Relaxed point defects in BaHf4Se8 (R-3m)

Each is one defect in a periodic cell, named by the atoms that it adds and removes. Nearby atoms may have rearranged, and its site needn't be the most stable one. Unless it was free, the lattice is the bulk crystal's, which may come from another functional.

One Hf vacancy (Ba4Hf15Se32), relaxed in r2SCAN+rVV10:
51
Lattice="-7.4853 -4.3216 7.7868 0 8.6433 7.7868 -7.4853 4.3216 -7.7868" pbc="T T T"
Se -9.386 3.224 -5.481
Se -5.585 3.224 -5.481
Se -7.485 6.516 -5.481
Hf -3.743 2.161 -3.893
Se -7.485 4.322 -2.338
Ba -7.485 0 0
Ba 0 0 0
Ba -3.743 6.482 0
Se -9.39 -1.088 2.335
Se -5.58 -1.088 2.335
Se -11.231 2.159 2.316
Se -7.485 2.178 2.329
Se -3.74 2.159 2.316
Se -13.123 5.377 2.335
Se -9.342 5.394 2.329
Se -5.629 5.394 2.329
Se -1.848 5.377 2.335
Se -7.485 8.646 2.316
Se -11.218 8.676 2.335
Se -3.753 8.676 2.335
Hf -3.743 -2.161 3.893
Hf -7.485 -2.149 3.892
Hf -13.089 1.086 3.895
Hf -1.882 1.086 3.895
Hf -9.295 1.187 3.893
Hf -5.676 1.187 3.893
Hf -11.105 4.322 3.893
Hf -3.866 4.322 3.893
Hf 0 4.322 3.893
Hf -9.295 7.456 3.893
Hf -5.676 7.456 3.893
Hf -13.089 7.557 3.892
Hf -1.882 7.557 3.892
Hf -7.485 10.792 3.895
Se -11.218 -0.033 5.452
Se -7.485 -0.003 5.471
Se -3.753 -0.033 5.452
Se -9.342 3.25 5.458
Se -5.629 3.25 5.458
Se -13.123 3.267 5.452
Se -1.848 3.267 5.452
Se -11.231 6.484 5.471
Se -7.485 6.466 5.458
Se -3.74 6.484 5.471
Se -9.39 9.731 5.452
Se -5.58 9.731 5.452
Ba -3.743 2.161 7.787
Se -7.485 4.322 10.125
Se -7.485 2.127 13.268
Se -9.386 5.419 13.268
Se -5.585 5.419 13.268

One Se vacancy (Ba4Hf16Se31), relaxed in r2SCAN+rVV10:
51
Lattice="-7.4853 -4.3216 7.7868 0 8.6433 7.7868 -7.4853 4.3216 -7.7868" pbc="T T T"
Se -9.312 3.267 -5.364
Se -5.659 3.267 -5.364
Se -7.485 6.431 -5.364
Se -7.485 2.206 2.147
Se -11.061 2.257 2.111
Se -3.909 2.257 2.111
Se -9.318 5.38 2.147
Se -5.653 5.38 2.147
Se -7.485 8.451 2.111
Se -9.385 -1.104 2.286
Se -5.586 -1.104 2.286
Se -13.134 5.39 2.286
Se -1.837 5.39 2.286
Se -11.234 8.679 2.286
Se -3.736 8.679 2.286
Hf -12.746 1.284 3.662
Hf -2.225 1.284 3.662
Hf -7.485 10.396 3.662
Hf -9.239 1.133 3.834
Hf -5.732 1.133 3.834
Hf -7.485 4.322 3.773
Hf -11.124 4.398 3.834
Hf -3.847 4.398 3.834
Hf -9.37 7.434 3.834
Hf -5.6 7.434 3.834
Hf -7.485 -2.142 3.895
Hf -13.083 7.554 3.895
Hf -1.887 7.554 3.895
Se -11.243 0.009 5.4
Se -3.727 0.009 5.4
Se -13.099 3.223 5.4
Se -1.872 3.223 5.4
Se -9.289 3.28 5.416
Se -5.681 3.28 5.416
Se -7.485 6.405 5.416
Se -9.341 9.732 5.4
Se -5.63 9.732 5.4
Se -7.485 0.005 5.484
Se -11.223 6.48 5.484
Se -3.747 6.48 5.484
Ba -11.144 2.209 7.737
Ba -3.827 2.209 7.737
Ba -7.485 8.546 7.737
Se -7.485 4.322 10.122
Hf -7.485 0.05 11.665
Hf -11.184 6.457 11.665
Hf -3.786 6.457 11.665
Se -7.485 2.118 13.279
Se -9.394 5.424 13.279
Se -5.577 5.424 13.279
Ba -7.485 4.322 15.542
